Relaxed point defects in Ag2Al2Te3Se (C2)

Each is one defect in a periodic cell, named by the atoms that it adds and removes. Nearby atoms may have rearranged, and its site needn't be the most stable one. Unless it was free, the lattice is the bulk crystal's, which may come from another functional.

One Se vacancy (Ag12Al12Se5Te18, charge +2), loosely relaxed in r2SCAN+rVV10:
47
Lattice="-3.7167 9.434 -5.56 3.7167 9.434 5.56 5.7409 0 -11.0315" pbc="T T T"
Te 3.378 7.642 -12.505
Te 3.287 14 -12.522
Ag 1.353 8.909 -11.319
Te 5.687 4.603 -11.017
Ag 3.879 12.539 -10.206
Ag 3.652 6.359 -10.029
Te 1.669 10.992 -9.627
Al 6.294 9.399 -8.904
Al 6.257 15.562 -8.915
Se 4.308 8.185 -8.275
Se 4.307 14.313 -8.273
Al 2.321 9.398 -7.642
Al 2.358 15.562 -7.63
Al 1.366 3.524 -7.246
Te 0.419 7.689 -7.074
Te 0.34 14.033 -6.986
Te 6.944 10.995 -6.919
Ag -1.639 9.383 -6.644
Ag 4.966 6.365 -6.516
Ag 4.735 12.541 -6.34
Te 2.927 4.608 -5.53
Te 2.686 10.893 -5.5
Te 2.713 17.068 -5.52
Ag 7.264 8.913 -5.226
Ag 0.891 6.333 -4.669
Ag 0.471 12.528 -4.625
Te -1.401 10.599 -4.107
Te 5.239 7.646 -4.037
Te 5.33 13.996 -4.023
Al 3.303 9.328 -3.508
Al 3.313 15.579 -3.484
Al 3.351 3.077 -3.433
Se 1.439 1.818 -2.757
Se 1.438 8.04 -2.758
Se 1.438 14.218 -2.757
Al -0.476 3.075 -2.084
Al -0.429 9.327 -2.01
Al -0.436 15.582 -2.031
Te 4.275 10.594 -1.406
Ag 2.405 12.528 -0.889
Ag 1.979 6.331 -0.848
Te 0.187 10.891 -0.017
Te 0.163 17.068 0.007
Ag 4.516 9.381 1.133
Te 2.535 14.034 1.472
Te 2.454 7.69 1.557
Al 1.513 3.526 1.732

One Se vacancy (Ag12Al12Se5Te18, charge -2), relaxed in r2SCAN+rVV10:
47
Lattice="-3.7167 9.434 -5.56 3.7167 9.434 5.56 5.7409 0 -11.0315" pbc="T T T"
Te 3.18 13.94 -12.681
Te 3.052 7.926 -12.553
Ag 1.015 10.589 -12.559
Te 5.575 17.071 -11.016
Te 5.788 4.366 -10.925
Te 5.634 10.672 -10.922
Ag 3.717 6.228 -10.42
Ag 3.684 12.649 -10.293
Te 1.6 10.853 -9.73
Al 6.192 2.461 -8.922
Al 6.203 15.647 -8.908
Al 6.234 9.235 -8.789
Se 4.309 7.868 -8.274
Se 4.311 14.271 -8.271
Al 2.386 9.236 -7.752
Al 2.396 2.45 -7.621
Al 2.417 15.652 -7.646
Te 0.328 7.759 -7.076
Te 0.385 14.084 -7.075
Te 7.03 10.839 -6.799
Ag -1.804 9.375 -6.252
Ag 4.95 12.641 -6.257
Ag 4.898 6.234 -6.131
Te 2.838 4.349 -5.628
Te 2.983 10.675 -5.622
Te 3.04 17.08 -5.538
Ag 0.921 6.211 -4.831
Ag 1.138 12.614 -4.849
Te -0.871 10.877 -4.088
Te 5.567 7.928 -4
Ag 7.589 10.653 -3.941
Te 5.435 13.94 -3.864
Al 3.399 15.523 -3.451
Al 3.345 3.02 -3.448
Al 3.339 9.219 -3.406
Se 1.443 1.687 -2.756
Se 1.432 7.858 -2.773
Se 1.441 14.272 -2.772
Al -0.463 3.013 -2.053
Al -0.465 9.22 -2.113
Al -0.515 15.512 -2.072
Te 3.718 10.877 -1.418
Ag 1.954 6.248 -0.705
Ag 1.715 12.638 -0.674
Ag 4.688 9.377 0.738
Te 2.555 7.761 1.562
Te 2.488 14.066 1.572

One Se vacancy (Ag12Al12Se5Te18, charge +1, atomic moments summing to 0.4 μB), loosely relaxed in r2SCAN+rVV10:
47
Lattice="-3.7167 9.434 -5.56 3.7167 9.434 5.56 5.7409 0 -11.0315" pbc="T T T"
Te 3.314 7.704 -12.561
Te 3.192 14.021 -12.53
Ag 1.287 8.891 -11.285
Te 5.63 4.523 -10.945
Ag 3.85 12.55 -10.268
Ag 3.672 6.433 -10.132
Te 1.669 10.979 -9.61
Al 6.286 9.386 -8.911
Al 6.241 15.549 -8.925
Se 4.309 8.167 -8.273
Se 4.308 14.274 -8.273
Al 2.331 9.385 -7.634
Al 2.375 15.548 -7.622
Te 0.413 7.697 -7.075
Te 0.323 14.036 -7.035
Te 6.948 10.979 -6.935
Ag -1.57 9.453 -6.504
Ag 4.942 6.432 -6.412
Ag 4.767 12.55 -6.278
Te 2.984 4.522 -5.6
Te 2.733 10.844 -5.481
Te 2.673 17.009 -5.47
Ag 7.328 8.888 -5.263
Ag 0.975 6.261 -4.728
Ag 0.523 12.463 -4.71
Te 5.3 7.704 -3.985
Te -1.52 10.681 -4.017
Te 5.423 14.019 -4.015
Al -1.876 13.248 -3.903
Al 3.321 3.061 -3.459
Al 3.349 15.498 -3.454
Al 3.302 9.321 -3.429
Se 1.438 1.764 -2.757
Se 1.437 7.986 -2.758
Se 1.438 14.138 -2.757
Al -0.445 3.061 -2.055
Al -0.428 9.321 -2.087
Al -0.474 15.497 -2.062
Al 4.751 13.247 -1.611
Te 4.393 10.68 -1.497
Ag 1.899 6.261 -0.787
Ag 2.351 12.464 -0.805
Te 0.142 10.843 -0.034
Te 0.202 17.009 -0.046
Ag 4.447 9.452 0.99
Te 2.553 14.036 1.521
Te 2.462 7.697 1.559

One Se vacancy (Ag12Al12Se5Te18, charge -1, atomic moments summing to 0.5 μB), relaxed in r2SCAN+rVV10:
47
Lattice="-3.7167 9.434 -5.56 3.7167 9.434 5.56 5.7409 0 -11.0315" pbc="T T T"
Te 3.027 7.957 -12.56
Ag 1.089 10.515 -12.587
Te 3.159 13.947 -12.629
Te 5.564 17.046 -11.023
Te 5.741 4.372 -10.925
Te 5.706 10.696 -10.948
Ag 3.715 6.287 -10.415
Ag 3.707 12.588 -10.272
Te 1.591 10.835 -9.725
Al 6.129 2.611 -8.89
Al 6.19 15.638 -8.906
Al 6.247 9.233 -8.809
Se 4.308 7.898 -8.273
Se 4.307 14.249 -8.271
Al 2.488 2.611 -7.657
Al 2.37 9.232 -7.735
Al 2.422 15.638 -7.643
Te 0.321 7.739 -7.065
Te 0.366 14.087 -7.093
Te 7.028 10.834 -6.816
Ag -1.821 9.345 -6.277
Ag 4.914 12.587 -6.27
Ag 4.902 6.288 -6.135
Te 2.877 4.371 -5.623
Te 2.91 10.696 -5.598
Te 3.046 17.046 -5.525
Ag 0.929 6.232 -4.816
Ag 1.007 12.595 -4.843
Te -1.034 10.878 -4.085
Te 5.588 7.957 -3.989
Ag 7.541 10.538 -3.95
Te 5.456 13.952 -3.916
Al 3.345 3.002 -3.448
Al 3.354 9.243 -3.406
Al 3.383 15.498 -3.43
Se 1.438 1.68 -2.757
Se 1.436 7.9 -2.76
Se 1.437 14.223 -2.76
Al -0.47 3.002 -2.067
Al -0.478 9.244 -2.108
Al -0.508 15.494 -2.085
Te 3.909 10.878 -1.428
Ag 1.942 6.236 -0.703
Ag 1.867 12.599 -0.678
Ag 4.691 9.346 0.766
Te 2.551 7.736 1.552
Te 2.506 14.087 1.579

One Te vacancy (Ag12Al12Se6Te17, charge +2), relaxed in r2SCAN+rVV10:
47
Lattice="-3.7167 9.434 -5.56 3.7167 9.434 5.56 5.7409 0 -11.0315" pbc="T T T"
Al 2.655 11.941 -13.506
Te 3.248 7.749 -12.593
Ag 1.145 9.432 -11.884
Ag 3.646 12.569 -10.657
Ag 3.345 6.679 -10.13
Te 1.689 10.923 -9.601
Al 6.163 9.263 -8.882
Al 6.125 15.516 -8.897
Se 4.238 1.618 -8.365
Se 4.198 14.186 -8.432
Se 4.276 8.002 -8.141
Al 2.381 2.98 -7.637
Al 2.364 9.356 -7.616
Al 2.349 15.547 -7.639
Te 6.772 4.881 -7.126
Te 0.287 7.868 -7.104
Te 6.935 11.003 -7.075
Te 0.299 14.012 -6.987
Ag 4.779 12.65 -6.385
Ag 4.658 6.395 -6.055
Ag -1.809 9.403 -6.115
Te 2.87 4.404 -5.52
Te 2.87 10.834 -5.524
Te 2.868 17.015 -5.521
Ag 1.083 6.397 -4.983
Ag 7.553 9.403 -4.925
Ag 0.963 12.65 -4.659
Te 5.441 14.012 -4.054
Te -1.196 11.006 -3.964
Te -1.031 4.879 -3.915
Te 5.455 7.869 -3.936
Al 3.36 2.981 -3.404
Al 3.377 9.358 -3.429
Al 3.391 15.548 -3.403
Se 1.466 8.004 -2.899
Se 1.505 1.619 -2.674
Se 1.542 14.187 -2.612
Al -0.422 9.264 -2.161
Al -0.383 15.517 -2.142
Te 4.049 10.925 -1.444
Ag 2.402 6.684 -0.911
Ag 2.094 12.573 -0.388
Te 0 10.724 -0.006
Te 0.003 16.962 -0.004
Ag 4.593 9.436 0.842
Te 2.494 7.748 1.553
Al 3.087 11.941 2.47

One Te vacancy (Ag12Al12Se6Te17, charge -2), loosely relaxed in r2SCAN+rVV10:
47
Lattice="-3.7167 9.434 -5.56 3.7167 9.434 5.56 5.7409 0 -11.0315" pbc="T T T"
Te 3.244 7.764 -12.417
Ag 3.935 13.282 -12.214
Ag 1.177 9.559 -11.76
Te 5.535 10.839 -10.964
Ag 3.913 6.279 -10.104
Te 1.733 4.619 -9.527
Te 1.879 11.072 -9.532
Al 6.206 9.299 -8.892
Al 6.192 15.651 -8.839
Al 5.928 3.163 -8.562
Se 4.254 14.298 -8.416
Se 4.104 1.523 -8.343
Se 4.388 7.943 -8.062
Al 2.316 2.918 -7.571
Al 2.449 9.333 -7.632
Al 2.401 15.608 -7.642
Ag 5.251 5.139 -7.105
Te 0.39 7.843 -6.993
Te 6.923 10.949 -6.965
Te 0.352 14.077 -6.956
Ag 4.836 12.713 -6.358
Ag -1.635 9.633 -6.196
Te 2.96 4.456 -5.51
Te 2.892 10.805 -5.478
Te 2.9 17.112 -5.523
Ag 7.302 9.235 -4.777
Ag 0.933 6.252 -4.744
Ag 0.899 12.605 -4.637
Te 5.218 7.564 -4.122
Te -1.308 11.103 -3.84
Al 3.435 2.982 -3.353
Al 3.377 9.271 -3.389
Al 3.444 15.646 -3.398
Se 1.459 1.7 -2.774
Se 1.4 8.02 -2.738
Se 1.554 14.384 -2.738
Al -0.463 3.021 -2.087
Al -0.506 9.351 -2.064
Al -0.516 15.334 -1.736
Te 3.938 10.896 -1.393
Ag 1.982 6.38 -0.673
Ag 1.788 12.62 -0.721
Te 0.065 4.41 0.054
Te 0.128 17.191 0.098
Ag 4.488 9.326 0.862
Te 2.496 14.086 1.551
Te 2.461 7.654 1.753

One Te vacancy (Ag12Al12Se6Te17, charge +1, atomic moments summing to 0.5 μB), relaxed in r2SCAN+rVV10:
47
Lattice="-3.7167 9.434 -5.56 3.7167 9.434 5.56 5.7409 0 -11.0315" pbc="T T T"
Al 2.731 11.626 -13.146
Te 3.273 7.758 -12.631
Ag 1.221 9.487 -11.907
Ag 3.614 12.608 -10.685
Ag 3.308 6.73 -10.149
Te 1.678 10.943 -9.558
Al 6.146 15.512 -8.936
Al 6.129 9.296 -8.839
Se 4.189 14.217 -8.45
Se 4.232 1.667 -8.392
Se 4.257 7.994 -8.124
Al 2.408 2.997 -7.641
Al 2.358 9.359 -7.583
Al 2.354 15.582 -7.634
Te 6.791 4.8 -7.323
Te 0.291 7.859 -7.071
Te 6.951 11.021 -7.082
Te 0.314 14.038 -6.981
Ag 4.813 12.667 -6.411
Ag 4.829 6.294 -6.099
Ag -1.792 9.438 -6.129
Te 2.871 4.447 -5.522
Te 2.872 10.876 -5.52
Te 2.87 17.085 -5.52
Ag 0.914 6.294 -4.942
Ag 7.532 9.436 -4.912
Ag 0.927 12.665 -4.631
Te 5.428 14.038 -4.06
Te 5.451 7.857 -3.968
Te -1.212 11.023 -3.959
Te -1.05 4.8 -3.719
Al 3.385 9.359 -3.458
Al 3.333 2.997 -3.4
Al 3.387 15.582 -3.405
Se 1.485 7.995 -2.917
Se 1.509 1.667 -2.65
Se 1.551 14.217 -2.592
Al -0.388 9.296 -2.204
Al -0.404 15.512 -2.105
Te 4.062 10.944 -1.483
Ag 2.437 6.73 -0.894
Ag 2.125 12.607 -0.356
Te -0.001 10.73 -0.006
Te 0 16.998 -0.004
Ag 4.519 9.486 0.865
Te 2.467 7.756 1.589
Al 3.01 11.626 2.105

One Te vacancy (Ag12Al12Se6Te17, charge -1, atomic moments summing to 0.5 μB), relaxed in r2SCAN+rVV10:
47
Lattice="-3.7167 9.434 -5.56 3.7167 9.434 5.56 5.7409 0 -11.0315" pbc="T T T"
Te 3.231 7.755 -12.436
Ag 4.069 13.195 -12.135
Ag 1.16 9.521 -11.73
Te 5.534 10.851 -11.004
Te 5.791 17.125 -10.952
Te 5.783 4.459 -10.922
Ag 3.825 6.29 -10.092
Te 1.882 11.04 -9.517
Al 6.165 9.351 -8.857
Al 6.199 15.607 -8.837
Al 6.044 3.158 -8.576
Se 4.251 14.265 -8.43
Se 4.179 1.604 -8.275
Se 4.39 7.931 -8.064
Al 2.32 2.952 -7.568
Al 2.423 9.297 -7.618
Al 2.411 15.602 -7.647
Ag 5.503 5.194 -6.975
Te 0.351 7.811 -6.972
Te 0.354 14.083 -6.97
Te 6.925 10.967 -6.926
Ag -1.711 9.569 -6.256
Ag 4.809 12.702 -6.35
Te 3.075 4.485 -5.549
Te 2.885 10.787 -5.483
Te 2.875 17.088 -5.504
Ag 0.994 6.209 -4.771
Ag 7.341 9.308 -4.698
Ag 0.867 12.548 -4.698
Te 5.26 7.604 -4.109
Te 5.37 14.056 -3.954
Te -1.324 11.038 -3.897
Al 3.462 2.991 -3.366
Al 3.38 9.278 -3.384
Al 3.348 15.625 -3.361
Se 1.463 1.739 -2.774
Se 1.406 8.01 -2.758
Se 1.398 14.354 -2.752
Al -0.509 9.317 -2.089
Al -0.459 3.034 -2.048
Al -0.637 15.456 -1.873
Te 3.951 10.915 -1.391
Ag 1.969 6.358 -0.721
Ag 1.795 12.644 -0.74
Ag 4.53 9.37 0.863
Te 2.535 14.08 1.56
Te 2.427 7.722 1.671

One Te vacancy (Ag12Al12Se6Te17, charge -3, atomic moments summing to 0.4 μB), relaxed in r2SCAN+rVV10:
47
Lattice="-3.7167 9.434 -5.56 3.7167 9.434 5.56 5.7409 0 -11.0315" pbc="T T T"
Te 3.286 7.728 -12.363
Ag 3.816 13.289 -12.046
Ag 1.219 9.551 -11.769
Te 5.499 10.879 -10.998
Te 5.803 4.321 -10.912
Ag 3.959 6.214 -9.983
Te 1.869 11.084 -9.528
Al 6.204 9.323 -8.958
Al 6.203 15.681 -8.831
Al 6.02 3.049 -8.4
Se 4.258 14.316 -8.428
Se 4.09 1.498 -8.336
Se 4.375 8.032 -8.053
Al 2.347 2.936 -7.565
Al 2.421 9.381 -7.617
Al 2.394 15.613 -7.638
Ag 5.323 5.315 -7.437
Te 0.413 7.793 -7.008
Te 6.933 10.961 -7.017
Te 0.358 14.072 -6.951
Ag 4.831 12.689 -6.388
Ag -1.597 9.583 -6.32
Te 3.069 4.492 -5.551
Te 2.93 17.086 -5.511
Te 2.863 10.831 -5.44
Ag 7.284 9.258 -4.817
Ag 1.002 6.218 -4.747
Ag 0.869 12.623 -4.579
Te 5.21 7.593 -4.1
Te -1.301 10.989 -3.95
Te 5.414 14.026 -3.977
Al 3.429 3.013 -3.386
Al 3.367 9.289 -3.36
Al 3.388 15.589 -3.383
Se 1.462 1.711 -2.832
Se 1.417 8.002 -2.703
Se 1.447 14.408 -2.688
Al -0.435 3.044 -2.089
Al -0.503 9.351 -2.088
Al -0.693 15.363 -1.681
Te 3.953 10.92 -1.373
Ag 1.8 12.622 -0.716
Ag 1.931 6.305 -0.625
Te 0.12 17.223 0.112
Ag 4.522 9.298 0.844
Te 2.506 14.112 1.544
Te 2.476 7.671 1.745

One Al vacancy (Ag12Al11Se6Te18, charge -3), loosely relaxed in r2SCAN+rVV10:
47
Lattice="-3.7167 9.434 -5.56 3.7167 9.434 5.56 5.7409 0 -11.0315" pbc="T T T"
Te 3.236 13.972 -12.765
Te 3.214 7.795 -12.524
Ag 1.048 9.534 -11.964
Te 5.666 10.708 -11.053
Ag 3.92 6.168 -10.392
Ag 3.75 12.733 -10.404
Te 1.712 10.943 -9.587
Te 1.696 4.64 -9.508
Al 6.234 9.298 -8.933
Al 6.222 15.654 -8.917
Se 4.342 1.832 -8.274
Se 4.318 7.96 -8.293
Se 4.319 14.297 -8.275
Al 2.425 9.3 -7.666
Al 2.399 2.877 -7.626
Al 2.381 15.578 -7.63
Te 0.351 7.812 -7.045
Te 6.983 10.919 -7.015
Te 0.362 14.055 -6.978
Ag 5.022 6.202 -6.3
Ag 4.913 12.604 -6.256
Ag -1.623 9.574 -6.194
Te 2.875 4.46 -5.526
Te 2.907 10.752 -5.522
Te 2.89 17.058 -5.514
Ag 0.9 6.284 -4.777
Ag 0.811 12.453 -4.686
Ag 7.471 9.558 -4.577
Te 5.399 7.756 -4.02
Te -1.345 10.997 -3.91
Al 3.371 3.021 -3.39
Al 3.353 9.263 -3.394
Al 3.354 15.572 -3.388
Se 1.438 1.736 -2.761
Se 1.394 14.346 -2.773
Se 1.468 7.929 -2.74
Al -0.476 9.305 -2.259
Al -0.45 3.141 -2.069
Al -0.59 15.589 -2.006
Te 3.958 10.922 -1.456
Ag 1.826 12.597 -0.799
Ag 1.814 6.2 -0.711
Te 0.019 17.157 0.02
Te 0.083 4.276 0.125
Ag 4.613 9.457 0.819
Te 2.534 7.77 1.525
Te 2.476 14.078 1.463

One Al vacancy (Ag12Al11Se6Te18, charge -2, atomic moments summing to 0.6 μB), relaxed in r2SCAN+rVV10:
47
Lattice="-3.7167 9.434 -5.56 3.7167 9.434 5.56 5.7409 0 -11.0315" pbc="T T T"
Te 3.269 13.876 -12.785
Te 3.215 7.806 -12.533
Ag 1.054 9.53 -11.952
Te 5.674 10.743 -11.002
Te 5.709 17.125 -11.022
Ag 3.941 6.192 -10.389
Ag 3.745 12.744 -10.364
Te 1.714 10.928 -9.58
Te 1.718 4.663 -9.51
Al 6.234 9.285 -8.901
Al 6.227 15.644 -8.92
Se 4.37 1.828 -8.271
Se 4.327 7.93 -8.266
Se 4.316 14.305 -8.266
Al 2.424 9.288 -7.655
Al 2.412 2.877 -7.65
Al 2.376 15.594 -7.632
Te 0.34 7.819 -7.011
Te 6.974 10.922 -6.993
Te 0.334 14.087 -7.001
Ag 5.003 6.123 -6.299
Ag -1.712 9.552 -6.212
Ag 4.914 12.624 -6.245
Te 2.878 4.437 -5.527
Te 2.913 10.765 -5.529
Te 2.886 17.066 -5.51
Ag 0.921 6.272 -4.757
Ag 0.879 12.505 -4.734
Ag 7.449 9.563 -4.558
Te 5.386 7.744 -4.049
Te -1.3 11.078 -3.943
Al 3.374 3.003 -3.38
Al 3.351 9.277 -3.401
Al 3.366 15.589 -3.385
Se 1.429 1.728 -2.756
Se 1.422 7.993 -2.762
Se 1.425 14.32 -2.773
Al -0.505 9.368 -2.186
Al -0.463 3.13 -2.076
Al -0.563 15.554 -2.056
Te 3.984 10.914 -1.46
Ag 1.772 6.221 -0.771
Ag 1.86 12.584 -0.794
Te 0.086 4.274 0.115
Ag 4.596 9.442 0.823
Te 2.512 7.747 1.504
Te 2.485 14.076 1.464

One interstitial Se atom (Ag12Al12Se7Te18, charge -2), loosely relaxed in r2SCAN+rVV10:
49
Lattice="-3.7167 9.434 -5.56 3.7167 9.434 5.56 5.7409 0 -11.0315" pbc="T T T"
Te 3.406 14.17 -12.622
Te 3.246 7.766 -12.479
Ag 1.175 9.543 -11.924
Te 5.678 10.861 -11.092
Te 5.549 4.534 -11.021
Te 5.56 16.975 -10.776
Ag 3.577 12.561 -10.405
Ag 3.616 6.35 -10.081
Te 1.58 10.861 -9.503
Al 6.24 9.348 -9.032
Al 6.244 3.136 -8.911
Al 6.116 15.504 -8.773
Se 4.307 1.838 -8.275
Se 4.306 8.159 -8.276
Se 4.304 14.02 -8.276
Al 2.491 15.502 -7.775
Al 2.37 3.138 -7.639
Al 2.371 9.345 -7.518
Te 7.032 10.862 -7.046
Te 0.421 14.091 -7.03
Te 0.815 7.473 -6.754
Ag 4.997 6.352 -6.469
Ag 5.031 12.555 -6.15
Ag -1.439 8.826 -5.852
Te 3.052 16.971 -5.772
Te 3.065 4.537 -5.53
Te 2.931 10.859 -5.459
Ag 0.861 12.565 -4.744
Ag 7.436 9.543 -4.625
Ag 1.079 6.039 -4.275
Te 5.366 7.766 -4.07
Te -1.274 10.933 -4.134
Te 5.208 14.165 -3.935
Al 3.352 3.091 -3.389
Al 3.423 9.373 -3.365
Al 3.065 15.925 -3.25
Se 1.43 1.97 -2.773
Se 1.436 8.171 -2.758
Se 1.436 14.185 -2.76
Se 1.443 17.685 -2.753
Al -0.187 15.929 -2.266
Al -0.552 9.374 -2.155
Al -0.483 3.092 -2.132
Te 4.146 10.934 -1.388
Ag 1.792 6.047 -1.229
Ag 2.011 12.565 -0.775
Ag 4.324 8.845 0.35
Te 2.067 7.483 1.237
Te 2.444 14.094 1.512

One interstitial Se atom (Ag12Al12Se7Te18, charge -1, atomic moments summing to 0.7 μB), loosely relaxed in r2SCAN+rVV10:
49
Lattice="-3.7167 9.434 -5.56 3.7167 9.434 5.56 5.7409 0 -11.0315" pbc="T T T"
Te 3.373 14.138 -12.618
Te 3.249 7.765 -12.483
Ag 1.206 9.551 -11.911
Te 5.662 10.852 -11.067
Te 5.586 4.543 -11.027
Te 5.538 16.99 -10.82
Ag 3.605 12.596 -10.355
Ag 3.63 6.339 -10.11
Te 1.596 10.89 -9.516
Al 6.223 9.358 -8.999
Al 6.233 3.113 -8.93
Al 6.16 15.531 -8.801
Se 4.307 1.819 -8.274
Se 4.307 8.117 -8.276
Se 4.304 14.107 -8.275
Al 2.45 15.532 -7.748
Al 2.38 3.114 -7.621
Al 2.39 9.357 -7.551
Te 7.016 10.891 -7.033
Te 0.4 14.088 -7.021
Te 0.714 7.559 -6.786
Ag 4.986 6.34 -6.44
Ag 5.005 12.595 -6.197
Ag -1.558 8.964 -5.977
Te 3.069 16.99 -5.728
Te 3.029 4.544 -5.525
Te 2.948 10.852 -5.483
Ag 0.864 12.523 -4.775
Ag 7.406 9.554 -4.637
Ag 1.044 6.11 -4.364
Te 5.363 7.766 -4.066
Te -1.266 10.919 -4.111
Te 5.242 14.137 -3.936
Al 3.339 3.085 -3.387
Al 3.411 9.364 -3.391
Al 3.119 15.785 -3.285
Se 1.434 1.899 -2.765
Se 1.436 8.158 -2.758
Se 1.436 14.101 -2.761
Se 1.44 17.531 -2.755
Al -0.244 15.787 -2.233
Al -0.469 3.086 -2.135
Al -0.54 9.363 -2.129
Te 4.137 10.922 -1.41
Ag 1.83 6.114 -1.146
Ag 2.005 12.523 -0.746
Ag 4.438 8.987 0.475
Te 2.166 7.567 1.27
Te 2.468 14.09 1.5

One interstitial Te atom (Ag12Al12Se6Te19, charge -2), loosely relaxed in r2SCAN+rVV10:
49
Lattice="-3.7167 9.434 -5.56 3.7167 9.434 5.56 5.7409 0 -11.0315" pbc="T T T"
Te 3.09 7.866 -12.667
Ag 0.996 9.634 -11.857
Te 5.485 17.058 -11.006
Ag 4.004 6.262 -10.688
Ag 3.584 12.362 -10.316
Te 1.671 10.608 -9.385
Al 6.462 9.493 -9.005
Al 6.192 15.562 -9
Al 6.148 3.003 -8.857
Te 2.343 5.875 -8.586
Se 4.702 8.059 -8.535
Se 4.359 14.155 -8.371
Se 4.126 1.811 -8.333
Al 2.1 3.144 -7.786
Al 2.355 8.446 -7.686
Al 2.458 15.444 -7.628
Te -0.169 7.772 -6.989
Te 6.879 11.085 -6.962
Te 0.437 13.905 -6.966
Te 6.731 4.636 -6.903
Ag 4.572 6.374 -6.332
Ag 5.822 13.659 -6.152
Ag -2.071 9.561 -6.121
Te 2.917 10.122 -5.755
Te 3.089 16.822 -5.514
Te 2.81 4.264 -5.392
Ag 0.912 6.299 -4.917
Ag 1.185 12.207 -4.879
Ag 7.249 9.508 -4.698
Te 4.051 12.887 -4.256
Te 5.34 7.626 -3.95
Te -1.188 10.984 -3.981
Al 3.286 9.161 -3.365
Al 3.401 2.801 -3.318
Al 3.337 15.301 -3.331
Se 1.171 14.213 -2.763
Se 1.391 1.6 -2.747
Se 1.359 7.843 -2.729
Al -0.462 2.993 -2.16
Al -0.485 9.256 -2.136
Al -0.649 15.548 -2.073
Te 4.075 10.691 -1.347
Ag 2.078 12.585 -0.879
Ag 2.166 6.309 -0.712
Te 0.197 4.407 -0.054
Te 0.042 10.837 -0.111
Ag 4.942 9.236 0.805
Te 2.68 7.822 1.536
Te 2.533 14.065 1.474

One interstitial Te atom (Ag12Al12Se6Te19, charge -1, atomic moments summing to 0.6 μB), loosely relaxed in r2SCAN+rVV10:
49
Lattice="-3.7167 9.434 -5.56 3.7167 9.434 5.56 5.7409 0 -11.0315" pbc="T T T"
Te 3.131 7.871 -12.686
Ag 0.996 9.493 -11.81
Te 5.587 17.076 -11.031
Ag 4.208 6.378 -10.728
Ag 3.717 12.544 -10.27
Te 1.679 10.826 -9.502
Al 6.227 15.567 -9.009
Al 6.139 2.922 -8.853
Al 6.275 9.48 -8.926
Te 2.55 5.418 -8.776
Se 4.47 8.022 -8.421
Se 4.169 1.645 -8.317
Se 4.401 14.212 -8.277
Al 2.155 2.957 -7.84
Al 2.343 8.963 -7.759
Al 2.449 15.498 -7.664
Te 0.135 7.684 -7.095
Te 6.788 11.123 -6.961
Te 0.408 13.988 -6.989
Te 6.731 4.62 -6.94
Ag 4.484 6.207 -6.304
Ag -1.829 9.39 -6.202
Ag 5.983 13.863 -6.057
Te 2.686 10.292 -5.572
Te 2.986 16.86 -5.496
Te 2.752 4.177 -5.425
Ag 0.982 6.265 -4.885
Ag 7.3 9.474 -4.792
Ag 1.025 12.486 -4.726
Te 4.005 12.883 -4.4
Te 5.339 7.638 -4.037
Te -1.197 10.933 -4.02
Al 3.418 15.276 -3.405
Al 3.323 2.862 -3.282
Al 3.278 9.096 -3.336
Se 1.392 1.548 -2.717
Se 1.35 7.807 -2.711
Se 1.237 14.289 -2.69
Al -0.485 2.942 -2.17
Al -0.468 9.271 -2.147
Al -0.661 15.56 -2.062
Te 4.043 10.671 -1.36
Ag 2.044 12.549 -0.848
Ag 2.086 6.308 -0.67
Te 0.229 4.311 -0.055
Te 0.002 10.809 -0.075
Ag 4.779 9.223 0.854
Te 2.557 14.058 1.468
Te 2.505 7.827 1.586

One interstitial Al atom (Ag12Al13Se6Te18, charge +3), relaxed in r2SCAN+rVV10:
49
Lattice="-3.7167 9.434 -5.56 3.7167 9.434 5.56 5.7409 0 -11.0315" pbc="T T T"
Te 3.24 7.782 -12.597
Te 3.204 14.056 -12.463
Ag 1.174 9.272 -11.671
Te 5.665 4.379 -11.026
Te 5.72 10.769 -11.04
Te 5.727 17.012 -11.017
Al 3.537 2.883 -10.418
Ag 3.798 6.455 -10.289
Ag 3.84 12.63 -10.177
Te 1.703 10.969 -9.622
Te 1.73 4.719 -9.438
Al 6.083 9.125 -9.078
Al 6.186 15.548 -8.894
Al 6.404 2.996 -8.821
Se 4.257 1.797 -8.323
Se 4.246 7.955 -8.187
Se 4.308 14.24 -8.152
Al 2.336 9.342 -7.682
Al 2.333 15.54 -7.644
Al 2.277 3.056 -7.426
Te 7.016 10.903 -7.152
Te 0.35 7.759 -7.058
Te 0.278 14.041 -7
Ag -1.776 9.368 -6.326
Ag 4.855 6.297 -6.212
Ag 4.981 12.578 -6.157
Te 2.925 10.789 -5.561
Te 2.78 17.056 -5.559
Te 2.875 4.535 -5.421
Ag 0.879 6.343 -4.763
Ag 7.486 9.448 -4.832
Ag 0.953 12.564 -4.779
Te -1.147 10.895 -4.112
Te 5.436 7.794 -3.995
Al 3.364 2.98 -3.383
Al 3.378 9.305 -3.447
Al 3.172 15.684 -3.414
Se 1.482 1.621 -2.781
Se 1.434 8.034 -2.826
Se 1.395 14.247 -2.772
Al -0.365 3.013 -2.314
Al -0.469 9.321 -2.144
Al -0.51 15.55 -2.093
Te 4.006 10.906 -1.468
Ag 2.121 6.491 -0.855
Ag 1.956 12.598 -0.773
Ag 4.539 9.433 0.784
Te 2.481 7.739 1.537
Te 2.518 14.104 1.454
